Relaxed surfaces of Bi4SeS2 (R-3m)

Miller indices refer to the conventional cell with roughly a = 4.2 Å, c = 41.1 Å. A slab's termination, or an adsorbate's site, needn't be the most stable one. Unless it was free, the lattice is the bulk crystal's, which may come from another functional.

A (0001) slab with N added as an adsorbate (12 Bi, 1 N, 6 S and 3 Se atoms), relaxed in RPBE with the first 15 atoms held:
22
Lattice="0 7.2847 0 -6.3088 3.6424 0 0 0 25.3807" pbc="T T F"
S 0 0 5.896
S -2.103 3.642 5.896
S -4.206 7.285 5.896
Bi -2.103 1.214 7.259
Bi -4.206 4.856 7.259
Bi 0 4.856 7.259
Se -4.206 2.428 9.268
Se 0 2.428 9.268
Se -2.103 6.071 9.268
Bi 0 0 11.171
Bi -2.103 3.642 11.171
Bi -4.206 7.285 11.171
S -2.103 1.214 12.556
S -4.206 4.856 12.556
S 0 4.856 12.556
Bi -0.219 3.128 16.708
Bi -4.301 3.53 17.145
Bi -1.69 5.952 17.56
Bi -4.295 7.927 18.296
N -0.736 2.461 18.762
Bi -0.003 0.495 19.429
Bi -2.396 3.674 19.574

A (0001) slab (12 Bi, 6 S and 3 Se atoms), relaxed in RPBE with the first 15 atoms held:
21
Lattice="0 7.2847 0 -6.3088 3.6424 0 0 0 25.3807" pbc="T T F"
S 0 0 5.896
S -2.103 3.642 5.896
S -4.206 7.285 5.896
Bi -2.103 1.214 7.259
Bi -4.206 4.856 7.259
Bi 0 4.856 7.259
Se -4.206 2.428 9.268
Se 0 2.428 9.268
Se -2.103 6.071 9.268
Bi 0 0 11.171
Bi -2.103 3.642 11.171
Bi -4.206 7.285 11.171
S -2.103 1.214 12.556
S -4.206 4.856 12.556
S 0 4.856 12.556
Bi -0.037 2.443 17.42
Bi -2.142 6.086 17.42
Bi -4.244 9.726 17.423
Bi -2.14 3.658 19.236
Bi -4.244 7.297 19.24
Bi -0.039 7.3 19.238

A (0001) slab with C added as an adsorbate (12 Bi, 1 C, 6 S and 3 Se atoms), relaxed in RPBE with the first 12 atoms held:
22
Lattice="0 7.2847 0 -6.3088 3.6424 0 0 0 25.3807" pbc="T T F"
Bi 0 0 3.927
Bi -2.103 3.642 3.927
Bi -4.206 7.285 3.927
Bi -4.206 2.428 5.747
Bi 0 2.428 5.747
Bi -2.103 6.071 5.747
S -2.103 1.214 10.325
S -4.206 4.856 10.325
S 0 4.856 10.325
Bi 0 0 11.709
Bi -2.103 3.642 11.709
Bi -4.206 7.285 11.709
Se -4.261 2.568 13.642
Se -2.009 5.953 13.642
Se -6.14 6.168 14.076
Bi -2.301 8.385 15.368
Bi -4.209 4.925 15.879
Bi -6.251 8.462 15.879
S -4.129 7.329 17.07
C -1.234 1.716 17.272
S -1.481 3.371 17.642
S -6.233 4.317 17.642

A (0001) slab with C added as an adsorbate (12 Bi, 1 C, 6 S and 3 Se atoms), relaxed in RPBE with the first 15 atoms held:
22
Lattice="0 7.2847 0 -6.3088 3.6424 0 0 0 25.3807" pbc="T T F"
S 0 0 5.896
S -2.103 3.642 5.896
S -4.206 7.285 5.896
Bi -2.103 1.214 7.259
Bi -4.206 4.856 7.259
Bi 0 4.856 7.259
Se -4.206 2.428 9.268
Se 0 2.428 9.268
Se -2.103 6.071 9.268
Bi 0 0 11.171
Bi -2.103 3.642 11.171
Bi -4.206 7.285 11.171
S -2.103 1.214 12.556
S -4.206 4.856 12.556
S 0 4.856 12.556
Bi 0 3.55 15.784
Bi -4.125 4.627 16.852
Bi -2.183 8.269 16.852
C 0 4.621 17.799
Bi 0 2.417 18.73
Bi -1.887 5.685 18.684
Bi -4.422 9.328 18.684

A (0001) slab with C added as an adsorbate (12 Bi, 1 C, 6 S and 3 Se atoms), relaxed in RPBE with the first 12 atoms held:
22
Lattice="0 7.2847 0 -6.3088 3.6424 0 0 0 25.3807" pbc="T T F"
Bi 0 0 3.927
Bi -2.103 3.642 3.927
Bi -4.206 7.285 3.927
Bi -4.206 2.428 5.747
Bi 0 2.428 5.747
Bi -2.103 6.071 5.747
S -2.103 1.214 10.325
S -4.206 4.856 10.325
S 0 4.856 10.325
Bi 0 0 11.709
Bi -2.103 3.642 11.709
Bi -4.206 7.285 11.709
Se -2.083 6.071 13.596
Se -0.049 2.359 13.671
Se -4.165 2.42 13.761
Bi -4.459 4.862 15.528
Bi -6.134 9.042 15.593
Bi -2.146 8.325 16.095
S -4.452 7.376 16.972
C -2.086 2.838 17.609
S -2.495 4.453 17.726
S -1.304 1.772 18.634

A (0001) slab with H added as an adsorbate (12 Bi, 1 H, 6 S and 3 Se atoms), relaxed in RPBE with the first 12 atoms held:
22
Lattice="0 7.2847 0 -6.3088 3.6424 0 0 0 25.3807" pbc="T T F"
Bi 0 0 3.927
Bi -2.103 3.642 3.927
Bi -4.206 7.285 3.927
Bi -4.206 2.428 5.747
Bi 0 2.428 5.747
Bi -2.103 6.071 5.747
S -2.103 1.214 10.325
S -4.206 4.856 10.325
S 0 4.856 10.325
Bi 0 0 11.709
Bi -2.103 3.642 11.709
Bi -4.206 7.285 11.709
Se -0.002 2.429 13.778
Se -2.086 6.081 13.752
Se -4.206 9.711 13.778
Bi -0.006 4.668 15.667
Bi -4.073 4.933 15.673
Bi -2.269 8.588 15.667
S -2.11 3.637 17.102
S -6.245 3.679 17.144
S -4.215 7.281 17.102
H -6.043 3.796 18.486
